Relaxed structures from a DFT study of gaseous AuMe3; name: trimethylgold

They can include metastable forms and fragments. An ion may have rearranged or come apart. Learned potentials proposed many of the starting structures.

The neutral form of AuMe3 (1 Au, 3 C and 9 H atoms, singlet), relaxed in ωB97X-D3(BJ):
13
pbc="F F F"
Au -0.552 -0.313 -0.087
C -1.456 0.889 1.36
H -0.938 0.864 2.334
H -1.535 1.945 1.05
H -2.486 0.52 1.529
C 1.189 0.666 0.172
H 0.967 1.736 0.079
H 1.524 0.418 1.187
H 1.895 0.319 -0.59
C 0.245 -1.571 -1.544
H 1.1 -2.163 -1.176
H 0.579 -1.022 -2.442
H -0.533 -2.289 -1.871

The cation of AuMe3 (1 Au, 3 C and 9 H atoms, charge +1, doublet), relaxed in ωB97X-D3(BJ):
13
pbc="F F F"
Au -0.368 -0.492 0.177
C -1.445 0.779 1.522
H -0.93 0.611 2.478
H -1.387 1.807 1.145
H -2.453 0.341 1.463
C 1.207 0.79 0.056
H 0.936 1.529 -0.709
H 1.323 1.232 1.053
H 2.07 0.176 -0.231
C 0.217 -1.581 -1.584
H 1.042 -2.202 -1.208
H 0.499 -0.857 -2.356
H -0.709 -2.133 -1.806

The anion of AuMe3 (1 Au, 3 C and 9 H atoms, charge -1, doublet), relaxed in ωB97X-D3(BJ):
13
pbc="F F F"
Au -0.608 -0.349 -0.079
C -1.561 0.854 1.377
H -0.981 0.871 2.321
H -1.636 1.905 1.032
H -2.588 0.525 1.633
C 1.323 0.751 0.162
H 1.096 1.829 0.185
H 1.744 0.424 1.127
H 1.996 0.494 -0.671
C 0.177 -1.643 -1.555
H 1.08 -2.166 -1.182
H 0.49 -1.072 -2.452
H -0.531 -2.423 -1.899
